Relaxed structures: amorphous Hf62La22Zr16 oxynitride with 11% N

A learned potential made each cell by melting and quenching, and DFT then relaxed it at 0 K.

A cell of the glass, with its volume free (Hf22La7N7O56Zr6), relaxed in r2SCAN+rVV10:
98
Lattice="10.831 0 0 0 10.831 0 0 0 10.831" pbc="T T T"
Hf 5.678 5.602 0.015
N 2.238 9.153 0.021
O 1.721 3.791 0.079
Zr 0.516 2.094 0.298
O 7.297 0.679 0.424
O 2.439 6.385 0.389
O 7.219 6.862 0.511
O 7.067 3.834 0.694
N 4.799 0.006 0.817
O 10.057 3.973 0.768
O 10.467 7.037 0.873
O 2.233 1.132 1.009
O 10.378 0.345 1.061
O 4.839 7.651 1.223
Hf 2.825 7.978 1.602
O 8.52 9.076 1.681
Zr 8.697 6.994 1.788
Zr 8.575 0.507 1.962
La 2.931 4.217 2.071
O 5.34 5.178 2.234
O 5.497 2.209 2.319
O 0.67 2.424 2.451
O 1.129 8.569 2.543
Hf 4.945 0.244 2.77
O 8.429 2.418 2.774
Hf 6.79 3.719 2.762
Hf 10.15 3.789 2.895
O 8.524 5.153 2.862
O 0.647 5.212 3.008
La 1.09 0.045 3.09
O 2.799 6.502 3.094
Zr 5.161 7.02 3.231
O 6.789 10.438 3.217
O 4.014 9.03 3.345
N 7.105 7.337 3.551
O 9.637 7.423 3.818
O 3.31 0.787 3.85
Hf 0.836 7.089 3.871
N 9.489 10.797 3.858
Hf 8.213 9.146 3.983
O 3.437 3.708 4.368
O 6.926 4.362 4.657
Hf 8.15 6.075 4.843
O 10.063 3.441 4.944
N 4.321 6.87 5.158
O 0.952 1.102 5.332
N 1.292 8.566 5.316
Hf 3.379 8.694 5.338
Hf 9.639 1.417 5.353
Hf 2.977 1.94 5.455
Hf 3.173 5.187 5.68
O 1.268 5.858 5.814
O 7.963 8.507 5.835
O 4.822 1.913 6.335
O 4.917 9.459 6.326
O 7.978 1.852 6.388
O 9.734 6.029 6.378
O 2.011 3.401 6.581
O 7.135 5.965 6.602
O 9.738 10.701 6.799
O 2.866 0.388 6.894
Hf 10.793 4.15 6.855
La 6.497 3.618 6.954
Hf 0.77 7.609 7.075
O 4.32 4.837 7.25
O 10.452 2.119 7.339
O 2.886 7.618 7.319
Hf 0.937 0.418 7.448
La 5.388 7.249 7.392
Zr 4.921 0.249 7.619
Hf 8.38 9.345 7.602
O 8.89 4.122 7.904
O 6.922 10.762 7.998
Hf 8.517 6.25 8.141
O 9.761 7.931 8.054
O 1.068 9.427 8.191
Hf 8.651 1.348 8.352
O 0.788 4.621 8.614
O 7.285 7.963 8.671
La 3.03 3.458 8.884
O 4.303 9.481 9.053
O 7.125 2.469 9.199
O 6.878 5.192 9.216
O 1.05 7.088 9.181
O 1.472 1.213 9.313
N 4.439 1.482 9.296
O 9.106 10.394 9.28
Hf 2.915 7.854 9.392
O 4.547 6.662 9.554
O 9.655 2.22 9.882
O 9.399 5.728 9.856
Hf 8.513 3.906 10.083
Hf 3.171 0.126 10.391
La 10.669 9.08 10.41
Zr 0.57 5.542 10.506
La 6.425 9.198 10.741
Hf 5.749 2.007 10.826
O 4.559 3.842 10.781

A cell of the glass, with its volume free (Hf22La9N7O57Zr5), relaxed in r2SCAN+rVV10:
100
Lattice="10.9815 0 0 0 10.9815 0 0 0 10.9815" pbc="T T T"
O 8.15 9.453 0.045
O 7.61 6.062 0.107
La 6.591 3.734 0.161
Zr 6.66 0.131 0.334
Hf 10.09 9.309 0.501
O 1.16 9.961 0.474
O 10.096 5.642 0.724
Hf 10.387 3.594 0.777
O 1.289 4.435 0.786
O 2.585 1.909 0.895
Hf 3.357 9.483 1.004
O 5.025 8.359 1.051
O 4.82 0.006 1.199
O 7.743 1.814 1.198
Hf 0.984 0.81 1.491
Hf 3.095 3.777 1.513
La 1.132 6.691 1.642
O 4.996 3.156 1.94
O 10.165 10.741 1.923
Hf 8.621 6.213 1.991
O 7.249 7.749 2.032
O 9.895 7.927 1.965
O 7.396 10.515 2.337
O 10.605 2.127 2.407
O 2.476 10.853 2.487
O 6.893 5.139 2.558
O 2.746 8.324 2.595
Hf 8.738 0.982 2.722
O 9.339 4.238 2.656
O 3.151 5.477 2.692
O 1.974 3.132 3.206
La 5.024 7.058 3.198
La 4.899 1.295 3.288
Zr 8.112 8.892 3.51
O 7.195 1.921 3.842
Hf 7.716 3.836 3.845
O 0.454 5.423 3.861
Hf 0.011 3.435 3.997
Hf 2.244 9.643 4.12
O 8.966 6.908 4.162
O 9.008 10.667 4.489
Hf 2.744 4.641 4.562
N 6.525 8.62 4.62
O 0.651 8.503 4.719
O 3.763 10.869 4.796
O 1.028 0.153 4.978
N 9.288 2.827 5.062
O 3.93 3.022 5.085
O 3.575 8.464 5.116
N 4.401 5.729 5.191
Hf 10.718 6.823 5.299
O 7.34 4.789 5.499
O 1.261 3.447 5.643
O 5.997 0.731 5.699
Hf 5.243 9.74 5.826
Hf 8.046 0.924 5.856
O 1.669 6.017 6.061
Hf 10.718 10.098 6.197
La 2.649 1.416 6.288
Hf 3.515 6.989 6.514
O 9.71 8.303 6.52
La 7.413 7.177 6.613
La 5.337 4.094 6.797
O 10.133 5.483 6.783
Hf 8.743 3.892 6.87
N 5.255 8.035 7.116
O 7.201 10.241 7.107
N 9.545 0.386 7.28
O 7.421 2.34 7.301
Hf 1.046 4.38 7.527
O 1.179 10.005 7.574
O 4.372 10.624 7.594
O 4.593 2.205 7.813
O 3.597 5.305 7.856
O 10.342 3.228 7.951
O 7.577 5.101 8.019
Zr 6.053 0.839 8.198
O 1.942 2.713 8.177
O 2.697 7.836 8.365
Hf 4.544 8.93 8.801
Hf 8.405 9.853 8.752
O 8.043 7.847 8.918
O 1.172 5.522 9.145
Hf 9.795 1.678 9.242
La 9.506 5.953 9.437
Zr 1.33 9.113 9.381
O 7.97 0.757 9.521
N 6.161 9.877 9.624
O 10.271 10.35 9.633
La 3.266 1.717 9.749
Hf 3.133 6.048 9.687
O 5.039 7.081 9.752
O 3.126 10.101 9.946
O 5.678 1.69 10.131
O 10.89 7.881 10.241
N 9.069 3.426 10.275
O 3.895 4.407 10.667
O 0.18 1.761 10.779
Zr 6.629 7.854 10.841
O 2.552 7.611 10.954

A cell of the glass, with its volume free (Hf22La7N7O56Zr6), relaxed in r2SCAN+rVV10:
98
Lattice="10.9036 0 0 0 10.9036 0 0 0 10.9036" pbc="T T T"
Hf 8.327 1.142 0.203
Hf 0.315 5.304 0.214
Zr 8.024 5.354 0.518
Hf 3.524 9.48 0.6
La 1.206 1.559 0.695
La 5.352 3.13 0.88
O 8.635 7.246 0.958
O 7.964 3.112 1.051
La 6.848 8.836 1.279
O 4.751 7.793 1.418
O 9.788 4.955 1.739
O 1.503 5.703 1.731
O 7.487 0.129 1.772
O 9.772 1.296 1.816
O 6.288 5.381 1.776
O 3.959 0.135 1.906
O 10.395 9.745 1.887
O 2.92 2.794 1.999
O 2.427 8.638 2.098
Hf 9.321 3.151 2.626
Hf 2.27 4.457 3
O 5.244 2.888 3.244
O 0.428 3.2 3.188
O 4.001 5.577 3.195
Hf 0.975 9.459 3.215
Hf 8.899 10.77 3.196
O 1.723 0.57 3.402
Hf 3.701 1.431 3.379
Hf 3.841 7.663 3.398
O 8.32 8.68 3.397
La 9.357 6.425 3.707
Hf 6.043 4.751 3.753
N 8.029 4.128 3.89
O 0.327 7.719 3.918
N 5.232 8.912 4.042
O 9.36 1.812 4.32
O 7.309 10.812 4.481
O 1.505 5.539 4.603
O 2.424 8.919 4.64
O 10.484 10.404 4.607
Hf 0.506 1.52 4.812
O 2.526 2.871 4.755
O 6.687 6.511 4.795
Zr 6.985 8.576 4.947
O 4.476 0.976 5.263
O 4.987 4.534 5.567
O 3.651 7.016 5.626
Hf 1.483 7.362 5.629
Hf 8.791 3.373 5.75
O 9.548 5.264 5.739
Hf 1.538 4.187 6.087
La 4.069 9.633 6.18
Hf 7.329 0.568 6.321
Hf 4.664 2.72 6.329
N 0.024 2.945 6.302
N 6.852 2.599 6.411
O 10.589 7.899 6.43
O 0.956 0.412 6.569
N 8.12 9.417 6.618
Hf 10.111 9.804 6.646
Hf 5.318 6.235 6.692
O 9.192 0.945 6.831
O 5.872 8.168 6.967
O 2.939 3.597 7.307
O 1.314 5.879 7.263
O 7 5.393 7.53
N 2.13 8.71 7.544
La 9.641 6.045 7.87
O 6.227 10.76 7.854
O 3.636 0.281 7.972
O 8.976 3.35 7.983
Hf 10.449 1.84 8.141
N 4.99 2.796 8.382
O 4.228 6.175 8.42
Hf 1.792 10.615 8.43
Zr 6.929 3.588 8.462
Zr 7.213 8.937 8.572
O 10.618 10.392 8.567
Zr 2.357 7.09 8.661
O 8.938 7.99 8.825
O 1.478 1.757 8.92
Hf 5.1 0.804 9.273
Hf 3.046 3.261 9.294
O 0.649 6.869 9.877
O 6.773 1.828 10.014
O 9.45 5.079 10.041
O 6.405 7.568 9.986
O 9.982 1.63 10.118
O 6.475 4.759 10.166
O 8.096 10.109 10.221
O 3.338 7.778 10.278
O 3.683 1.763 10.474
O 1.275 3.753 10.463
La 10.214 8.885 10.537
O 5.174 10.08 10.478
O 1.859 10.249 10.509
O 3.842 4.619 10.623
Zr 4.886 6.409 10.587

A cell of the glass, with its volume free (Hf22La9N7O59Zr6), relaxed in r2SCAN+rVV10:
103
Lattice="11.2315 0 0 0 11.2315 0 0 0 11.2315" pbc="T T T"
O 0.823 1.825 0.021
Hf 6.056 4.411 0.014
O 2.335 9.609 0.21
O 2.443 6.925 0.3
O 9.971 4.045 0.489
O 7.476 3.085 0.706
Hf 3.009 5.11 0.749
Hf 6.816 7.495 0.74
O 11.03 8.367 1.047
La 0.569 10.762 1.132
O 9.211 11.124 1.145
O 3.418 1.218 1.248
O 8.895 6.841 1.16
La 5.876 1.276 1.357
Zr 0.033 2.901 1.541
O 4.502 3.756 1.522
N 6.408 5.646 1.641
La 3.567 8.413 1.831
O 1.848 3.886 1.876
O 5.81 8.341 2.346
La 8.508 4.476 2.601
O 3.375 6.084 2.581
Zr 9.759 8.127 2.629
O 9.904 1.884 2.681
O 1.123 1.469 2.8
Hf 2.931 2.416 2.989
O 7.295 1.172 3.118
O 10.819 9.932 3.103
N 8.208 9.336 3.154
O 10.906 4.126 3.333
Hf 5.184 5.196 3.301
Hf 9.004 11.217 3.36
O 2.818 9.929 3.541
O 4.431 1.256 3.779
O 6.562 3.795 3.782
O 8.269 6.704 3.864
O 10.883 7.255 4.075
Hf 6.785 8.24 4.127
La 1.535 5.313 4.241
O 3.856 3.984 4.328
Hf 11.055 2.341 4.48
O 5.392 6.716 4.625
N 1.764 2.832 4.834
O 10.44 0.42 4.947
Hf 7.063 2.131 4.906
O 8.865 3.136 4.947
Zr 3.959 10.857 4.895
La 0.874 9.192 4.957
O 5.54 9.582 5.261
N 7.88 0.197 5.467
Zr 9.309 6.896 5.596
O 2.013 7.082 5.707
O 10.553 5.27 6.041
O 7.799 8.288 5.998
Hf 3.419 2.925 6.1
O 5.517 2.345 6.191
O 2.897 9.633 6.19
O 3.095 0.876 6.352
O 10.586 8.195 6.518
La 4.176 7.641 6.606
Hf 9.415 0.758 6.729
O 10.677 2.487 6.676
Hf 9.186 3.95 6.881
O 8.098 5.672 6.879
Hf 7.056 10.049 6.86
O 2.413 4.495 7.107
O 7.955 2.287 7.259
O 0.133 11.171 7.535
La 0.747 6.283 7.667
O 5.364 5.838 7.839
Hf 2.252 10.772 7.827
O 5.821 0.082 8.062
O 4.222 3.07 8.116
N 8.692 10.548 8.052
N 6.214 8.546 8.2
Hf 10.333 9.33 8.207
Zr 5.987 2.127 8.277
O 1.168 9.015 8.318
Hf 7.176 6.761 8.402
O 2.876 6.786 8.588
Hf 3.77 4.953 8.69
O 9.942 4.098 8.785
O 9.146 7.597 8.757
La 0.431 2.22 8.895
O 3.563 9.561 8.921
N 2.399 1.017 9.168
O 7.027 3.662 9.363
Hf 5.429 9.737 9.6
O 0.345 7.091 9.843
O 9.379 1.465 9.891
Zr 2.147 8.22 9.992
O 2.376 3.949 10.219
O 10.393 9.727 10.197
Hf 8.789 3.278 10.287
O 7.072 6.141 10.315
O 5.101 2.321 10.434
O 4.452 5.37 10.545
Hf 8.603 10.8 10.572
Hf 3.09 2.063 10.69
O 6.587 11.11 10.728
Hf 9.882 7.692 10.783
O 8.054 8.821 10.943
O 5.147 8.386 11.062

A cell of the glass, with its volume free (Hf22La7N7O56Zr6), relaxed in r2SCAN+rVV10:
98
Lattice="10.9546 0 0 0 10.9546 0 0 0 10.9546" pbc="T T T"
Hf 4.794 10.157 0.003
O 9.055 1.742 0.098
Hf 5.917 4.596 0.062
O 3.792 1.005 0.29
O 4.248 3.484 0.464
Hf 7.762 0.124 0.562
Hf 1.78 0.713 0.574
O 8.943 7.213 0.715
N 0.879 2.488 0.817
Hf 10.037 8.819 0.859
Zr 2.563 8.097 0.952
La 9.209 5.05 1.069
O 4.537 8.612 1.412
O 10.908 10.869 1.544
O 5.914 0.016 1.649
La 2.275 4.402 1.595
Hf 5.277 1.935 1.731
O 6.726 3.52 1.667
O 8.295 9.474 1.873
Hf 10.146 1.858 1.964
O 2.452 10.343 2.003
La 6.57 7.684 2.067
O 0.682 8.42 2.235
O 8.368 0.944 2.409
O 3.484 2.348 2.643
O 5.23 5.526 2.574
O 2.777 6.783 2.629
O 10.738 5.95 2.875
O 9.705 3.528 2.956
O 7.897 5.715 3.071
Hf 0.924 10.291 3.329
Hf 6.541 4.216 3.558
O 0.328 1.276 3.776
O 6.037 2.097 3.798
Hf 1.184 7.108 3.838
Zr 8.344 10.412 3.874
N 2.319 4.521 4.082
Hf 3.986 5.906 4.177
O 10.081 9.559 4.188
Zr 9.519 5.176 4.347
O 7.196 8.893 4.389
Hf 3.394 2.799 4.55
O 1.65 9.013 4.663
O 5.173 7.44 4.772
N 4.955 4.189 5.02
O 7.817 3.879 5.083
O 3.133 0.813 5.253
N 8.759 1.041 5.351
O 0.112 6.322 5.445
O 2.592 6.794 5.376
Hf 10.569 1.99 5.543
La 3.822 9.46 5.553
Hf 7 1.919 5.679
O 8.474 6.544 5.726
O 10.325 3.94 5.849
O 1.832 2.911 6.018
Hf 6.726 7.619 6.081
O 6.057 0.248 6.326
Hf 1.643 5.028 6.258
La 10.033 8.312 6.428
Hf 5.182 4.274 7.105
O 7.839 8.944 7.14
O 0.369 1.084 7.156
Hf 2.486 1.319 7.156
O 3.457 5.241 7.268
O 6.341 5.961 7.306
O 4.258 2.412 7.38
O 5.254 8.602 7.361
O 2.62 10.275 7.398
O 7.012 3.016 7.49
La 8.763 5.004 7.595
Hf 6.444 10.219 8.049
O 10.713 9.629 8.063
N 0.833 4.713 8.196
O 1.859 7.505 8.155
O 9.868 6.795 8.427
O 8.016 0.547 8.549
O 9.853 2.541 8.755
Hf 10.019 0.307 8.87
Hf 1.675 9.357 8.903
O 4.831 0.254 8.957
La 4.241 6.914 8.976
O 2.379 2.213 9.156
O 5.135 4.173 9.196
Zr 7.781 2.473 9.435
Zr 0.628 6.391 9.383
Hf 4.434 2.179 9.548
Zr 0.624 3.232 9.551
O 0.896 0.183 9.833
O 7.818 4.44 10.042
N 3.265 9.068 10.144
O 6.6 9.738 10.224
O 9.315 10.118 10.448
N 6.312 1.841 10.646
O 0.657 8.313 10.553
O 0.236 4.89 10.789
O 2.575 6.358 10.803
O 5.773 6.509 10.852

A cell of the glass, with its volume free (Hf23La9N7O59Zr5), relaxed in r2SCAN+rVV10:
103
Lattice="11.1708 0 0 0 11.1708 0 0 0 11.1708" pbc="T T T"
O 2.706 4.223 0.216
La 4.911 4.93 0.215
Hf 7.944 7.019 0.348
O 6.465 3.1 0.573
Hf 0.696 4.203 0.716
Hf 10.416 9.195 0.749
O 1.383 8.872 0.883
Hf 6.245 9.347 0.953
O 9.947 3.45 1.198
O 3.051 0.437 1.292
Hf 8.061 3.935 1.359
O 4.131 9.249 1.407
O 6.058 6.974 1.485
N 8.291 8.776 1.58
O 5.891 0.241 1.684
La 0.804 1.075 1.977
O 8.465 5.821 2.141
O 0.935 5.675 2.166
O 10.396 10.554 2.295
Hf 1.66 7.44 2.447
O 10.766 8.028 2.541
O 1.035 3.195 2.66
O 5.047 4.433 2.768
O 3.452 6.549 2.759
Hf 4.302 10.852 2.797
La 8.177 0.154 3.073
N 7.743 2.83 3.15
O 6.01 9.479 3.115
Hf 8.883 7.568 3.254
Hf 5.43 6.374 3.372
La 2.684 4.369 3.653
La 10.108 3.84 3.848
N 1.795 10.959 3.827
O 4.387 1.536 3.942
O 10.235 1.327 4.007
Zr 0.179 9.69 4.044
Hf 6.022 3.117 4.11
O 7.063 7.354 4.229
O 9.114 9.295 4.401
N 1.29 7.93 4.462
O 9.597 6.185 4.659
O 4.154 10.127 4.784
O 6.301 5.008 4.929
O 4.566 7.469 4.986
O 0.783 4.722 5.078
Hf 5.913 9.031 5.09
Hf 2.97 0.663 5.315
O 7.017 10.792 5.273
O 1.5 2.013 5.743
O 3.556 3.7 5.775
Hf 10.791 1.248 5.924
Hf 2.819 8.02 5.929
O 10.808 10.256 5.945
O 6.515 2.386 5.952
Hf 0.069 6.449 6.014
O 10.035 3.096 6.203
Zr 7.638 6.329 6.174
O 2.424 6.163 6.372
O 7.406 8.369 6.442
Hf 8.739 9.896 6.423
O 8.814 0.811 6.524
O 2.215 10.277 6.702
Hf 1.729 3.878 6.816
Hf 6.234 0.523 6.947
O 4.218 0.906 7.062
O 9.437 6.641 7.098
O 0.862 7.953 7.21
O 5.297 9.75 7.206
Zr 8.339 2.678 7.362
O 7.779 4.567 7.353
La 5.174 4.127 7.46
O 6.012 6.439 7.514
O 0.393 5.246 7.64
O 0.014 0.556 7.895
O 3.512 8.229 7.883
Hf 0.435 9.774 7.96
O 9.687 9.184 8.066
O 7.512 10.519 8.119
Hf 3.589 10.407 8.206
O 6.711 1.874 8.402
O 1.179 2.632 8.387
O 2.943 4.414 8.377
Hf 5.408 7.895 8.769
La 9.648 5.355 9.041
La 2.095 6.52 8.971
O 9.399 2.79 9.108
O 1.876 9.656 9.372
Hf 10.818 1.48 9.63
O 3.327 0.719 9.727
O 4.675 3.238 9.742
Hf 8.416 9.654 9.67
Zr 2.631 2.752 9.786
O 4.351 6.612 9.843
O 4.595 9.668 9.968
N 6.916 8.2 10.196
O 0.336 5.485 10.418
N 10.244 10.722 10.476
La 5.794 1.315 10.581
O 9.621 7.801 10.586
O 7.877 5.169 10.765
N 0.93 2.256 10.996
O 7.309 10.728 10.963
Zr 2.928 10.092 11.154
